Relaxed structures from a DFT study of the reaction H(g) + SiH3* → SiH2* + H2(g) (abstraction by a radical) at a surface Si atom at a step's edge on otherwise H-covered 4H-SiC(000-1) with bilayer steps

They can include metastable forms and reference structures, such as a clean host or a free molecule. Learned potentials proposed many of the starting structures, and made any amorphous part.

A slab (C80H74Si81), relaxed in r2SCAN+rVV10 with the first 96 atoms held:
235
Lattice="12.2996 0 0 0 21.3035 0 0 0 25" pbc="T T F"
H 0 0 6
H 3.075 0 6
H 6.15 0 6
H 9.225 0 6
H 1.537 2.663 6
H 4.612 2.663 6
H 7.687 2.663 6
H 10.762 2.663 6
H 0 5.326 6
H 3.075 5.326 6
H 6.15 5.326 6
H 9.225 5.326 6
H 1.537 7.989 6
H 4.612 7.989 6
H 7.687 7.989 6
H 10.762 7.989 6
H 0 10.652 6
H 3.075 10.652 6
H 6.15 10.652 6
H 9.225 10.652 6
H 1.537 13.315 6
H 4.612 13.315 6
H 7.687 13.315 6
H 10.762 13.315 6
H 0 15.978 6
H 3.075 15.978 6
H 6.15 15.978 6
H 9.225 15.978 6
H 1.537 18.641 6
H 4.612 18.641 6
H 7.687 18.641 6
H 10.762 18.641 6
Si 0 0 7.49
Si 3.075 0 7.49
Si 6.15 0 7.49
Si 9.225 0 7.49
Si 1.537 2.663 7.49
Si 4.612 2.663 7.49
Si 7.687 2.663 7.49
Si 10.762 2.663 7.49
Si 0 5.326 7.49
Si 3.075 5.326 7.49
Si 6.15 5.326 7.49
Si 9.225 5.326 7.49
Si 1.537 7.989 7.49
Si 4.612 7.989 7.49
Si 7.687 7.989 7.49
Si 10.762 7.989 7.49
Si 0 10.652 7.49
Si 3.075 10.652 7.49
Si 6.15 10.652 7.49
Si 9.225 10.652 7.49
Si 1.537 13.315 7.49
Si 4.612 13.315 7.49
Si 7.687 13.315 7.49
Si 10.762 13.315 7.49
Si 0 15.978 7.49
Si 3.075 15.978 7.49
Si 6.15 15.978 7.49
Si 9.225 15.978 7.49
Si 1.537 18.641 7.49
Si 4.612 18.641 7.49
Si 7.687 18.641 7.49
Si 10.762 18.641 7.49
C 0 1.775 8.117
C 3.075 1.775 8.117
C 6.15 1.775 8.117
C 9.225 1.775 8.117
C 1.537 4.438 8.117
C 4.612 4.438 8.117
C 7.687 4.438 8.117
C 10.762 4.438 8.117
C 0 7.101 8.117
C 3.075 7.101 8.117
C 6.15 7.101 8.117
C 9.225 7.101 8.117
C 1.537 9.764 8.117
C 4.612 9.764 8.117
C 7.687 9.764 8.117
C 10.762 9.764 8.117
C 0 12.427 8.117
C 3.075 12.427 8.117
C 6.15 12.427 8.117
C 9.225 12.427 8.117
C 1.537 15.09 8.117
C 4.612 15.09 8.117
C 7.687 15.09 8.117
C 10.762 15.09 8.117
C 0 17.753 8.117
C 3.075 17.753 8.117
C 6.15 17.753 8.117
C 9.225 17.753 8.117
C 1.537 20.416 8.117
C 4.612 20.416 8.117
C 7.687 20.416 8.117
C 10.762 20.416 8.117
Si 0 1.779 10.002
Si 3.075 1.779 10.003
Si 6.15 1.78 10.003
Si 9.225 1.779 10.002
Si 1.537 4.441 9.999
Si 4.611 4.439 9.997
Si 7.688 4.439 9.997
Si 10.762 4.441 9.999
Si 0 7.104 10
Si 3.073 7.104 9.997
Si 6.15 7.099 10
Si 9.227 7.104 9.997
Si 1.537 9.762 9.999
Si 4.613 9.757 10.005
Si 7.686 9.757 10.006
Si 10.763 9.762 9.999
Si 0 12.424 9.998
Si 3.075 12.422 9.999
Si 6.15 12.422 9.998
Si 9.224 12.422 9.999
Si 1.538 15.09 10.008
Si 4.613 15.089 10.008
Si 7.687 15.089 10.008
Si 10.762 15.09 10.008
Si 0 17.747 10.014
Si 3.075 17.747 10.014
Si 6.15 17.747 10.014
Si 9.225 17.747 10.014
Si 1.538 20.422 9.986
Si 4.613 20.423 9.986
Si 7.687 20.423 9.986
Si 10.762 20.423 9.986
C 1.537 0.889 10.591
C 4.612 0.889 10.591
C 7.687 0.889 10.591
C 10.762 0.889 10.591
C 0 3.555 10.591
C 3.074 3.554 10.592
C 6.15 3.556 10.592
C 9.225 3.554 10.591
C 1.537 6.216 10.583
C 4.609 6.215 10.575
C 7.691 6.215 10.575
C 10.762 6.216 10.583
C 0 8.875 10.632
C 3.073 8.875 10.631
C 9.226 8.875 10.631
C 1.537 11.534 10.63
C 4.613 11.532 10.63
C 7.686 11.532 10.63
C 10.762 11.534 10.63
C 0 14.196 10.628
C 3.075 14.195 10.628
C 6.15 14.195 10.629
C 9.224 14.195 10.628
C 0 19.537 10.567
C 3.075 19.537 10.567
C 6.15 19.537 10.567
C 9.225 19.537 10.567
C 6.15 8.86 10.653
C 1.537 16.867 10.663
C 4.613 16.867 10.664
C 7.687 16.867 10.664
C 10.762 16.867 10.663
H 1.537 0.883 11.692
H 4.612 0.883 11.692
H 7.687 0.884 11.692
H 10.762 0.884 11.692
H 0 3.558 11.693
H 3.077 3.559 11.693
H 6.15 3.561 11.693
H 9.223 3.559 11.692
H 1.539 6.201 11.682
H 4.588 6.192 11.672
H 7.712 6.192 11.673
H 10.761 6.201 11.682
H 0 19.584 11.661
H 3.075 19.585 11.661
H 6.15 19.585 11.661
H 9.225 19.584 11.661
Si 0 8.873 12.513
Si 3.067 8.876 12.51
Si 6.15 8.853 12.548
Si 9.233 8.876 12.51
Si 1.536 11.522 12.52
Si 4.612 11.521 12.519
Si 7.688 11.521 12.519
Si 10.763 11.522 12.52
Si 0 14.178 12.516
Si 3.075 14.177 12.517
Si 6.15 14.176 12.517
Si 9.225 14.177 12.517
Si 1.537 16.846 12.564
Si 4.613 16.845 12.565
Si 7.687 16.845 12.565
Si 10.762 16.846 12.564
H -0.001 7.472 13.04
H 3.057 7.475 13.032
H 9.244 7.476 13.032
C 1.534 9.744 13.121
C 4.603 9.744 13.126
C 7.696 9.743 13.126
C 10.765 9.744 13.12
C 0 12.404 13.116
C 3.075 12.402 13.116
C 6.15 12.4 13.117
C 9.225 12.402 13.116
C 1.538 15.054 13.115
C 4.613 15.052 13.115
C 7.687 15.052 13.115
C 10.762 15.054 13.114
C 0 17.604 13.313
C 3.075 17.603 13.313
C 6.15 17.603 13.313
C 9.224 17.604 13.313
H 0 18.694 13.3
H 3.076 18.694 13.299
H 6.149 18.694 13.299
H 9.224 18.694 13.3
H 4.966 5.988 13.794
H 7.35 6.01 13.817
Si 6.149 6.885 13.887
H 1.537 9.743 14.22
H 10.763 9.743 14.219
H 4.586 9.753 14.225
H 7.713 9.753 14.225
H 0 12.41 14.217
H 3.075 12.409 14.217
H 6.15 12.406 14.218
H 9.224 12.409 14.217
H 1.537 15.041 14.215
H 4.612 15.04 14.216
H 7.688 15.04 14.216
H 10.762 15.041 14.215
H 0 17.304 14.369
H 3.075 17.304 14.369
H 6.149 17.305 14.37
H 9.225 17.304 14.37
H 6.13 7.462 15.266

A slab (C80H73Si81, net moment 1 μB), relaxed in r2SCAN+rVV10 with the first 96 atoms held:
234
Lattice="12.2996 0 0 0 21.3035 0 0 0 25" pbc="T T F"
H 0 0 6
H 3.075 0 6
H 6.15 0 6
H 9.225 0 6
H 1.537 2.663 6
H 4.612 2.663 6
H 7.687 2.663 6
H 10.762 2.663 6
H 0 5.326 6
H 3.075 5.326 6
H 6.15 5.326 6
H 9.225 5.326 6
H 1.537 7.989 6
H 4.612 7.989 6
H 7.687 7.989 6
H 10.762 7.989 6
H 0 10.652 6
H 3.075 10.652 6
H 6.15 10.652 6
H 9.225 10.652 6
H 1.537 13.315 6
H 4.612 13.315 6
H 7.687 13.315 6
H 10.762 13.315 6
H 0 15.978 6
H 3.075 15.978 6
H 6.15 15.978 6
H 9.225 15.978 6
H 1.537 18.641 6
H 4.612 18.641 6
H 7.687 18.641 6
H 10.762 18.641 6
Si 0 0 7.49
Si 3.075 0 7.49
Si 6.15 0 7.49
Si 9.225 0 7.49
Si 1.537 2.663 7.49
Si 4.612 2.663 7.49
Si 7.687 2.663 7.49
Si 10.762 2.663 7.49
Si 0 5.326 7.49
Si 3.075 5.326 7.49
Si 6.15 5.326 7.49
Si 9.225 5.326 7.49
Si 1.537 7.989 7.49
Si 4.612 7.989 7.49
Si 7.687 7.989 7.49
Si 10.762 7.989 7.49
Si 0 10.652 7.49
Si 3.075 10.652 7.49
Si 6.15 10.652 7.49
Si 9.225 10.652 7.49
Si 1.537 13.315 7.49
Si 4.612 13.315 7.49
Si 7.687 13.315 7.49
Si 10.762 13.315 7.49
Si 0 15.978 7.49
Si 3.075 15.978 7.49
Si 6.15 15.978 7.49
Si 9.225 15.978 7.49
Si 1.537 18.641 7.49
Si 4.612 18.641 7.49
Si 7.687 18.641 7.49
Si 10.762 18.641 7.49
C 0 1.775 8.117
C 3.075 1.775 8.117
C 6.15 1.775 8.117
C 9.225 1.775 8.117
C 1.537 4.438 8.117
C 4.612 4.438 8.117
C 7.687 4.438 8.117
C 10.762 4.438 8.117
C 0 7.101 8.117
C 3.075 7.101 8.117
C 6.15 7.101 8.117
C 9.225 7.101 8.117
C 1.537 9.764 8.117
C 4.612 9.764 8.117
C 7.687 9.764 8.117
C 10.762 9.764 8.117
C 0 12.427 8.117
C 3.075 12.427 8.117
C 6.15 12.427 8.117
C 9.225 12.427 8.117
C 1.537 15.09 8.117
C 4.612 15.09 8.117
C 7.687 15.09 8.117
C 10.762 15.09 8.117
C 0 17.753 8.117
C 3.075 17.753 8.117
C 6.15 17.753 8.117
C 9.225 17.753 8.117
C 1.537 20.416 8.117
C 4.612 20.416 8.117
C 7.687 20.416 8.117
C 10.762 20.416 8.117
Si 0 1.779 10.002
Si 3.075 1.779 10.002
Si 6.15 1.78 10.003
Si 9.225 1.779 10.002
Si 1.537 4.441 9.999
Si 4.611 4.439 9.996
Si 7.688 4.438 9.997
Si 10.762 4.441 9.999
Si 0 7.104 10
Si 3.072 7.104 9.997
Si 6.15 7.099 10.001
Si 9.227 7.104 9.997
Si 1.536 9.762 9.999
Si 4.613 9.758 10.006
Si 7.687 9.758 10.006
Si 10.763 9.763 9.999
Si 0 12.424 9.998
Si 3.075 12.423 9.998
Si 6.15 12.423 9.998
Si 9.225 12.423 9.998
Si 1.538 15.09 10.008
Si 4.612 15.089 10.008
Si 7.687 15.089 10.008
Si 10.762 15.09 10.008
Si 0 17.747 10.014
Si 3.075 17.747 10.014
Si 6.15 17.747 10.014
Si 9.225 17.747 10.014
Si 1.537 20.422 9.986
Si 4.612 20.423 9.986
Si 7.687 20.423 9.986
Si 10.762 20.422 9.986
C 1.537 0.889 10.591
C 4.612 0.889 10.591
C 7.687 0.889 10.591
C 10.762 0.889 10.591
C 0 3.555 10.591
C 3.074 3.554 10.591
C 6.15 3.556 10.591
C 9.225 3.554 10.591
C 1.537 6.216 10.583
C 4.608 6.214 10.573
C 7.691 6.214 10.574
C 10.762 6.216 10.583
C 0 8.875 10.631
C 3.073 8.875 10.63
C 9.227 8.875 10.63
C 1.537 11.535 10.63
C 4.613 11.533 10.629
C 7.686 11.533 10.629
C 10.762 11.535 10.63
C 0 14.196 10.628
C 3.075 14.195 10.628
C 6.15 14.195 10.628
C 9.224 14.195 10.628
C 0 19.537 10.567
C 3.075 19.537 10.567
C 6.15 19.537 10.567
C 9.225 19.537 10.567
C 6.15 8.862 10.656
C 1.538 16.867 10.663
C 4.612 16.867 10.663
C 7.687 16.867 10.663
C 10.762 16.867 10.663
H 1.537 0.883 11.692
H 4.612 0.884 11.692
H 7.687 0.884 11.692
H 10.762 0.883 11.692
H 0 3.558 11.693
H 3.077 3.559 11.693
H 6.15 3.562 11.693
H 9.223 3.559 11.693
H 1.538 6.201 11.682
H 4.593 6.19 11.672
H 7.706 6.19 11.673
H 10.761 6.201 11.682
H 0 19.584 11.661
H 3.075 19.584 11.661
H 6.15 19.584 11.661
H 9.225 19.584 11.661
Si 0 8.873 12.512
Si 3.068 8.875 12.509
Si 9.233 8.875 12.509
Si 1.537 11.522 12.52
Si 4.612 11.523 12.517
Si 7.688 11.522 12.518
Si 10.763 11.522 12.52
Si 0 14.178 12.517
Si 3.075 14.177 12.516
Si 6.15 14.176 12.517
Si 9.225 14.177 12.516
Si 6.15 8.86 12.557
Si 1.538 16.846 12.564
Si 4.613 16.845 12.564
Si 7.687 16.845 12.564
Si 10.762 16.846 12.564
H 0 7.472 13.039
H 3.063 7.475 13.032
H 9.243 7.475 13.029
C 1.535 9.743 13.12
C 4.602 9.746 13.125
C 7.698 9.745 13.126
C 10.765 9.743 13.12
C 0 12.403 13.117
C 3.074 12.402 13.116
C 6.15 12.4 13.116
C 9.225 12.402 13.116
C 1.538 15.054 13.115
C 4.613 15.052 13.115
C 7.687 15.052 13.115
C 10.762 15.053 13.115
C 0 17.604 13.313
C 3.075 17.603 13.313
C 6.15 17.603 13.313
C 9.224 17.603 13.313
H 0 18.694 13.302
H 3.076 18.694 13.303
H 6.15 18.693 13.303
H 9.224 18.694 13.303
H 4.976 5.971 13.884
Si 6.152 6.884 13.854
H 7.379 6.045 13.955
H 1.537 9.742 14.22
H 10.763 9.742 14.219
H 4.583 9.756 14.224
H 7.718 9.755 14.225
H 0 12.41 14.217
H 3.076 12.409 14.216
H 6.15 12.406 14.217
H 9.224 12.409 14.217
H 1.538 15.041 14.215
H 4.612 15.04 14.216
H 7.687 15.04 14.216
H 10.762 15.041 14.215
H 0 17.302 14.369
H 3.075 17.301 14.369
H 6.15 17.301 14.369
H 9.225 17.301 14.369
